Relaxed crystal structures

LiMnAs (P4/nmm), relaxed in HSE06:
{"group": "P4/nmm", "origin": 2, "cell": {"a": 4.097, "c": 6.524}, "sites": [["Mn", "2a", 0.75, 0.25, 0], ["Li", "2c", 0.25, 0.25, 0.6409], ["As", "2c", 0.25, 0.25, 0.2414]]}

LiMnAs (P4/nmm), relaxed in HSE06:
{"group": "P4/nmm", "origin": 2, "cell": {"a": 4.278, "c": 6.149}, "sites": [["Mn", "2a", 0.75, 0.25, 0], ["Li", "2b", 0.75, 0.25, 0.5], ["As", "2c", 0.25, 0.25, 0.2428]]}

SrCrAs (P4/nmm), relaxed in r2SCAN:
{"group": "P4/nmm", "origin": 2, "cell": {"a": 4.384, "c": 7.351}, "sites": [["Cr", "2a", 0.75, 0.25, 0], ["Sr", "2c", 0.25, 0.25, 0.6731], ["As", "2c", 0.25, 0.25, 0.2138]]}

CaCrAs (P4/nmm), relaxed in r2SCAN:
{"group": "P4/nmm", "origin": 2, "cell": {"a": 4.198, "c": 7.115}, "sites": [["Cr", "2a", 0.75, 0.25, 0], ["Ca", "2c", 0.25, 0.25, 0.6683], ["As", "2c", 0.25, 0.25, 0.2321]]}

KTcAs (P4/nmm), relaxed in r2SCAN:
{"group": "P4/nmm", "origin": 2, "cell": {"a": 3.942, "c": 11.234}, "sites": [["Tc", "2a", 0.75, 0.25, 0], ["K", "2c", 0.25, 0.25, 0.7093], ["As", "2c", 0.25, 0.25, 0.1382]]}

CaCrAs (Pnma), relaxed in r2SCAN:
{"group": "Pnma", "cell": {"a": 7.193, "b": 4.24, "c": 8.177}, "sites": [["Ca", "4c", 0.0318, 0.25, 0.6777], ["Cr", "4c", 0.1207, 0.25, 0.0508], ["As", "4c", 0.2624, 0.25, 0.374]]}
